Relaxed structures: R-3c InF3(01-12) on P63/mmc WSe2(0001)

2 cells of InF3(01-12) on 6 of WSe2(0001), with [01-1-1] along [1-100]; the film is strained by −0.5% and −2.6% in the plane and +1.0% along its normal. The learned potential PET-MAD placed the film on the substrate, for up to three pairs of terminations. DFT then relaxed up to 6 Å on each side of the interface, with the rest of the substrate held and the rest of the film rigid, and the same atoms of each slab alone.

The interface (60 F, 20 In, 48 Se and 24 W atoms), relaxed in r2SCAN+rVV10:
152
Lattice="0 5.7146 0 -9.8979 0 0 0 0 57.6" pbc="T T F"
Se -8.242 0.946 6.616
Se -4.942 0.946 6.616
Se -1.643 0.946 6.616
Se -9.892 3.803 6.616
Se -6.592 3.803 6.616
Se -3.293 3.803 6.616
W -9.894 1.898 8.28
W -6.595 1.898 8.28
W -3.296 1.898 8.28
W -8.245 4.755 8.28
W -4.945 4.755 8.28
W -1.646 4.755 8.28
Se -8.245 0.945 9.94
Se -4.945 0.945 9.94
Se -1.646 0.945 9.94
Se -9.894 3.803 9.94
Se -6.595 3.803 9.94
Se -3.296 3.803 9.94
Se -6.599 1.905 13.256
Se -3.299 1.905 13.256
Se 0 1.905 13.256
Se -8.248 4.762 13.256
Se -4.949 4.762 13.256
Se -1.65 4.762 13.256
W -8.248 0.952 14.922
W -4.949 0.952 14.922
W -1.65 0.952 14.922
W -6.599 3.81 14.922
W -3.299 3.81 14.922
W 0 3.81 14.922
Se -6.599 1.905 16.588
Se -3.299 1.905 16.588
Se 0 1.905 16.588
Se -8.248 4.762 16.588
Se -4.949 4.762 16.588
Se -1.65 4.762 16.588
Se -8.248 0.952 19.798
Se -4.949 0.952 19.798
Se -1.65 0.952 19.798
Se -6.599 3.81 19.798
Se -3.299 3.81 19.798
Se 0 3.81 19.798
W -6.599 1.905 21.464
W -3.299 1.905 21.464
W 0 1.905 21.464
W -8.248 4.762 21.464
W -4.949 4.762 21.464
W -1.65 4.762 21.464
Se -8.248 0.952 23.13
Se -4.949 0.952 23.13
Se -1.65 0.952 23.13
Se -6.599 3.81 23.13
Se -3.299 3.81 23.13
Se 0 3.81 23.13
Se -8.601 2.446 26.576
Se -5.297 2.452 26.597
Se -2.01 2.45 26.588
Se -6.943 5.308 26.588
Se -3.657 5.309 26.597
Se -0.354 5.304 26.577
W -0.355 1.493 28.243
W -8.598 4.35 28.242
W -6.955 1.498 28.252
W -3.649 1.495 28.266
W -5.305 4.352 28.267
W -1.999 4.354 28.252
Se -8.613 2.443 29.903
Se -5.303 2.44 29.923
Se -1.993 2.456 29.922
Se -6.96 5.314 29.92
Se -3.649 5.299 29.924
Se -0.339 5.299 29.902
F -1.819 0.465 32.349
F -7.056 3.338 32.335
F -9.084 0.643 32.908
F -9.694 3.496 32.902
F -4.221 1.079 32.97
F -4.653 3.927 32.97
In -0.76 1.794 33.633
In -5.761 2.265 33.632
In -8.124 4.65 33.63
In -3.13 5.126 33.646
F -6.612 0.355 33.768
F -2.258 3.227 33.781
F -1.673 0.341 34.814
F -7.247 3.161 34.794
F -4.873 2.193 35.513
F -0.001 2.362 35.485
F -4.044 5.047 35.513
F -8.905 5.214 35.474
F -7.364 1.478 36.838
F -1.564 4.337 36.834
F -2.497 1.559 36.936
F -6.439 4.41 36.922
In -5.692 2.541 37.417
In -0.754 2.533 37.431
In -8.175 5.39 37.432
In -3.236 5.399 37.419
F -9.84 0.74 38.037
F -4.891 0.74 38.037
F -8.987 3.598 38.038
F -4.038 3.598 38.038
F -6.46 2.851 39.328
F -1.511 2.851 39.328
F -7.421 5.71 39.328
F -2.472 5.71 39.328
F -8.983 2.11 40.623
F -4.034 2.11 40.623
F -9.844 4.968 40.622
F -4.895 4.968 40.622
In -8.176 0.305 41.24
In -3.227 0.305 41.24
In -5.702 3.164 41.237
In -0.753 3.164 41.237
F -6.513 1.362 41.861
F -1.564 1.362 41.861
F -7.365 4.219 41.86
F -2.416 4.219 41.86
F -8.934 0.615 43.151
F -3.986 0.615 43.151
F -9.895 3.474 43.151
F -4.947 3.474 43.151
F -7.37 2.733 44.444
F -2.421 2.733 44.444
F -6.509 5.589 44.446
F -1.56 5.589 44.446
In -8.176 0.928 45.06
In -3.227 0.928 45.06
In -5.701 3.784 45.063
In -0.752 3.784 45.063
F -9.83 1.986 45.681
F -4.881 1.986 45.681
F -8.973 4.836 45.681
F -4.024 4.836 45.681
F -7.296 1.213 46.902
F -2.347 1.213 46.902
F -6.392 4.07 47.035
F -1.443 4.07 47.035
F -9.874 0.502 48.301
F -4.925 0.502 48.301
F -9.017 3.209 48.283
F -4.068 3.209 48.283
In -8.125 1.454 48.76
In -3.176 1.454 48.76
In -5.688 4.348 49.006
In -0.74 4.348 49.006
F -7.433 5.413 49.471
F -2.484 5.413 49.471
F -6.625 2.534 49.599
F -1.676 2.534 49.599
F -9.796 4.628 50.741
F -4.847 4.628 50.741

The strained slab of R-3c InF3(01-12) alone (60 F and 20 In atoms), relaxed in r2SCAN+rVV10:
80
Lattice="0 5.7146 0 -9.8979 0 0 0 0 32" pbc="T T F"
F -2.165 0.31 6.795
F -7.364 3.166 6.795
F -9.428 0.431 7.359
F -0.098 3.288 7.359
F -4.563 0.9 7.455
F -4.964 3.757 7.455
In -1.079 1.607 8.093
In -6.086 2.102 8.115
In -8.448 4.464 8.093
In -3.44 4.959 8.115
F -6.958 0.197 8.236
F -2.568 3.054 8.236
F -1.96 0.143 9.273
F -7.566 3 9.273
F -0.328 2.205 9.946
F -9.199 5.063 9.945
F -5.182 2.054 9.988
F -4.345 4.911 9.989
F -7.666 1.345 11.319
F -1.861 4.202 11.319
F -2.79 1.417 11.39
F -6.738 4.274 11.39
In -5.992 2.406 11.893
In -1.053 2.396 11.902
In -8.475 5.253 11.902
In -3.536 5.264 11.893
F -5.19 0.604 12.512
F -0.241 0.604 12.512
F -9.286 3.461 12.513
F -4.337 3.461 12.513
F -6.759 2.714 13.803
F -1.81 2.714 13.803
F -7.72 5.573 13.803
F -2.771 5.573 13.803
F -9.282 1.974 15.098
F -4.333 1.974 15.098
F -5.194 4.832 15.096
F -0.245 4.832 15.096
In -8.475 0.169 15.715
In -3.526 0.169 15.715
In -6.001 3.028 15.712
In -1.052 3.028 15.712
F -6.812 1.226 16.336
F -1.863 1.226 16.336
F -7.665 4.083 16.335
F -2.716 4.083 16.335
F -9.234 0.479 17.625
F -4.285 0.479 17.625
F -5.246 3.337 17.626
F -0.297 3.337 17.626
F -7.669 2.596 18.919
F -2.72 2.596 18.919
F -6.808 5.453 18.92
F -1.859 5.453 18.92
In -8.475 0.792 19.535
In -3.526 0.792 19.535
In -6 3.648 19.538
In -1.052 3.648 19.538
F -5.18 1.849 20.155
F -0.231 1.849 20.155
F -9.273 4.7 20.156
F -4.324 4.7 20.156
F -7.595 1.076 21.377
F -2.646 1.076 21.377
F -6.691 3.934 21.51
F -1.742 3.934 21.51
F -5.224 0.366 22.776
F -0.275 0.366 22.776
F -9.316 3.073 22.758
F -4.367 3.073 22.758
In -8.424 1.317 23.235
In -3.475 1.317 23.235
In -5.987 4.212 23.48
In -1.039 4.212 23.48
F -7.732 5.277 23.946
F -2.783 5.277 23.946
F -6.924 2.397 24.073
F -1.975 2.397 24.073
F -5.146 4.492 25.216
F -0.197 4.492 25.216
